Crystal record: Sc2FeAl4Sn2 (I4/mmm)

This crystal was modelled from Sc2FeAl4Si2 (I4/mmm; itself a constructed crystal) by replacing Si by Sn.

How was it computed?
We optimised the atoms and lattice with plane-wave r2SCAN in our DFT code, keeping the symmetry. For comparison we relaxed it with the hybrid HSE06 (our DFT code), PBEsol (our DFT code) and the machine-learned potential SevenNet-l3i5.

Computing times, on virtual CPUs of a shared AMD EPYC server
Method | k-points | One run
r2SCAN (our DFT code) | 7×7×7 | 51 s on 1 CPU
r2SCAN (VASP) | 7×7×7 | not given
PBEsol (our DFT code) | 7×7×7 | 42 s on 1 CPU
revTPSS (VASP) | 7×7×7 | not given
MS-PBEl (VASP) | 7×7×7 | not given
HSE06 (our DFT code) | 7×7×7 | 50 s on 8 CPUs
HSEsol (our DFT code) | 7×7×7 | 63 s on 8 CPUs
SevenNet-l3i5 | n/a | under 1 s on 1 CPU
One run is the wall time to compute the 9-atom cell from scratch, at fixed geometry with those k-points, plus any analysis of its bands, orbitals and charges, which differs between methods.

The properties listed below are for a state with no moment on Fe. HSE06 tends to make a metal's bands too wide and its moments too large, so a GGA is often nearer to measurement. The density of states is a broadened average over interpolated bands, and can be 20% or more from the value at the Fermi level itself.

Where are the atoms?
Tetragonal, I4/mmm (No. 139), with a = 4.189 Å, c = 19.346 Å
Al 8g (0, 1/2, 0.0650)
Sn 4e (0, 0, 0.3253)
Sc 4e (0, 0, 0.1712)
Fe 2a (0, 0, 0)

What is known of its stability?
At 0 K, PBEsol finds no imaginary vibration at the zone centre.

What does the calculation predict?
Property | r2SCAN | HSE06 | PBEsol | SevenNet-l3i5
Formation energy (eV/atom) | −0.441 | −0.355 | −0.498 | −0.476
Volume per atom (Å³) | 18.86 | 18.73 | 18.53 | 19.19
Bulk modulus (GPa) | 90 | 91 | 90 | 88
Density of states at E_F (states/eV per atom) | 0.29 | 0.23 | 0.34 | n/a
Shear modulus (GPa) | 49 | 47 | 41 | 20
Debye temperature from elasticity (K) | 397 | 389 | 366 | 262
Highest phonon at Γ (cm⁻¹) | n/a | 419 | 405 | 382

It has no band gap in r2SCAN, and the states at the Fermi level are mainly Sc d and Fe d. It has none in HSE06 or HSEsol either. RPA@r2SCAN in the program VASP has no result, as it didn't converge within the allowed steps.